Relaxed structures: CuBi with Ga on 2 of 12 Bi sites

The cell and atoms relaxed within their starting symmetry. The learned potential PET-MAD chose the sites of any additives.

The crystal (Bi10Cu12Ga2), relaxed in r2SCAN:
{"group": "P-1", "cell": {"a": 6.577, "b": 9.192, "c": 9.695, "alpha": 70.04, "beta": 78.88, "gamma": 70.51}, "sites": [["Bi", "2i", 0.1002, 0.2494, 0.8549], ["Bi", "2i", 0.1723, 0.6881, 0.8097], ["Bi", "2i", 0.2617, 0.3091, 0.4922], ["Bi", "2i", 0.3575, 0.275, 0.1495], ["Bi", "2i", 0.3848, 0.7073, 0.216], ["Cu", "1d", 0.5, 0, 0], ["Cu", "1f", 0.5, 0, 0.5], ["Cu", "2i", 0.114, 0.108, 0.3947], ["Cu", "2i", 0.1393, 0.0319, 0.6627], ["Cu", "2i", 0.1549, 0.0366, 0.1534], ["Cu", "2i", 0.2055, 0.9193, 0.9359], ["Cu", "2i", 0.4857, 0.0519, 0.7333], ["Ga", "2i", 0.2607, 0.8136, 0.4805]]}
